Relaxed surfaces of Fe5Ni2 (I4/mmm)

Miller indices refer to the conventional cell with roughly a = 2.5 Å, c = 25.6 Å. A slab's termination, or an adsorbate's site, needn't be the most stable one. Unless it was free, the lattice is the bulk crystal's, which may come from another functional.

A (107) slab (30 Fe and 12 Ni atoms, net moment 94.1 μB), relaxed in r2SCAN:
42
Lattice="2.4973 0 0 -1.2486 15.608 0 0 0 24.6046" pbc="T T F"
Fe 1.249 2.634 7.087
Fe 0 4.909 7.081
Ni 1.249 7.039 7.146
Fe 0 9.197 7.068
Fe 0 13.916 7.143
Ni 0 0.472 7.217
Fe 1.249 11.512 7.195
Ni 1.249 5.488 9.121
Fe 0 7.688 9.144
Fe 1.249 1.043 9.213
Fe 0 3.343 9.212
Fe 1.249 10 9.22
Ni 1.249 14.47 9.18
Fe 0 12.332 9.265
Ni 1.249 4.115 11.225
Fe 0 6.282 11.175
Fe 0 15.243 11.244
Fe 0 1.95 11.335
Fe 1.249 8.6 11.284
Ni 1.249 13.07 11.267
Fe 0 10.913 11.361
Fe 0 4.92 13.244
Ni 1.249 2.762 13.337
Fe 1.249 7.232 13.321
Fe 0 13.883 13.27
Fe 0 0.59 13.361
Fe 0 9.55 13.429
Ni 1.249 11.718 13.38
Fe 0 3.501 15.34
Ni 1.249 1.363 15.424
Fe 1.249 5.832 15.385
Fe 0 12.489 15.393
Fe 1.249 14.79 15.392
Fe 0 8.144 15.461
Ni 1.249 10.345 15.484
Fe 1.249 4.321 17.409
Ni 0 15.36 17.388
Fe 0 1.916 17.461
Fe 0 6.636 17.536
Ni 1.249 8.793 17.459
Fe 0 10.924 17.524
Fe 1.249 13.198 17.517

A (105) slab (50 Fe and 20 Ni atoms, net moment 157.3 μB), relaxed in r2SCAN:
70
Lattice="2.4973 0 0 0 28.7187 0 0 0 25.3845" pbc="T T F"
Fe 0 28.684 7.195
Fe 1.249 26.423 7.375
Fe 0 12.179 7.591
Ni 0 24.28 7.718
Ni 1.249 10.009 7.813
Fe 1.249 22.167 7.996
Fe 0 7.879 8.077
Fe 1.249 5.668 8.31
Fe 0 19.956 8.309
Ni 0 3.505 8.672
Ni 1.249 17.821 8.711
Fe 1.249 1.36 8.936
Fe 0 15.651 8.934
Fe 0 27.668 9.327
Fe 1.249 13.393 9.369
Fe 1.249 25.318 9.567
Fe 0 11.014 9.677
Ni 0 23.124 9.904
Ni 1.249 8.827 9.99
Fe 1.249 21.013 10.327
Fe 0 6.699 10.358
Fe 1.249 4.415 10.573
Fe 0 18.736 10.601
Ni 0 2.262 10.87
Ni 1.249 16.568 10.872
Fe 1.249 0.153 11.249
Fe 0 14.493 11.322
Fe 0 26.547 11.525
Fe 1.249 12.203 11.638
Fe 1.249 24.228 11.777
Fe 0 9.881 11.89
Ni 1.249 7.742 12.249
Ni 0 22.101 12.197
Fe 0 5.606 12.598
Fe 1.249 19.972 12.594
Fe 1.249 3.324 12.787
Fe 0 17.677 12.791
Ni 0 1.188 13.135
Ni 1.249 15.548 13.187
Fe 1.249 27.769 13.494
Fe 0 13.421 13.607
Fe 0 25.446 13.746
Fe 1.249 11.102 13.859
Fe 0 8.778 14.135
Fe 1.249 23.156 14.063
Ni 1.249 6.669 14.514
Ni 0 21.081 14.512
Fe 0 4.516 14.811
Fe 1.249 18.913 14.783
Fe 1.249 2.231 15.026
Fe 0 16.636 15.057
Ni 0 0.103 15.394
Ni 1.249 14.526 15.481
Fe 1.249 26.635 15.708
Fe 0 12.332 15.817
Fe 0 24.256 16.016
Fe 1.249 9.981 16.057
Fe 0 7.571 16.448
Fe 1.249 21.998 16.45
Ni 1.249 5.425 16.712
Ni 0 19.828 16.673
Fe 0 3.262 17.075
Fe 1.249 17.693 17.076
Fe 1.249 1.051 17.307
Fe 0 15.482 17.389
Ni 0 27.64 17.571
Ni 1.249 13.369 17.666
Fe 1.249 25.47 17.793
Fe 0 11.226 18.01
Fe 1.249 8.965 18.189

A (001) slab (5 Fe and 2 Ni atoms, net moment 15.7 μB), relaxed in r2SCAN with the first 3 atoms held:
7
Lattice="2.4973 0 0 0 2.4973 0 0 0 25.1169" pbc="T T F"
Ni 0 0 10.792
Fe 1.249 1.249 12.56
Fe 0 0 14.511
Fe 0 0 7.108
Fe 1.249 1.249 9.013
Ni 1.249 1.249 16.291
Fe 0 0 18.043

A (103) slab (25 Fe and 10 Ni atoms, net moment 78.5 μB), relaxed in r2SCAN with the first 13 atoms held:
35
Lattice="2.4973 0 0 -1.2486 13.4627 0 0 0 25.8059" pbc="T T F"
Ni 0 2.185 10.832
Ni 1.249 7.804 11.16
Fe 1.249 0.14 11.54
Fe 0 5.758 11.867
Fe 1.249 11.378 12.195
Fe 1.249 3.536 12.524
Fe 0 9.154 12.851
Ni 0 1.49 13.231
Ni 1.249 7.109 13.559
Fe 0 12.908 13.939
Fe 0 5.063 14.266
Fe 1.249 10.683 14.594
Fe 1.249 2.841 14.922
Fe 0 7.067 7.207
Fe 1.249 12.761 7.561
Fe 1.249 4.944 7.717
Fe 0 10.55 8.069
Ni 0 2.917 8.437
Ni 1.249 8.536 8.717
Fe 1.249 0.907 9.099
Fe 0 6.453 9.495
Fe 1.249 12.093 9.83
Fe 1.249 4.229 10.114
Fe 0 9.848 10.453
Fe 0 8.437 15.241
Ni 0 0.824 15.646
Ni 1.249 6.372 15.98
Fe 0 12.205 16.314
Fe 0 4.287 16.74
Fe 1.249 9.921 16.974
Fe 1.249 2.096 17.385
Fe 0 7.762 17.669
Ni 0 0.032 17.991
Ni 1.249 5.706 18.291
Fe 0 11.384 18.555
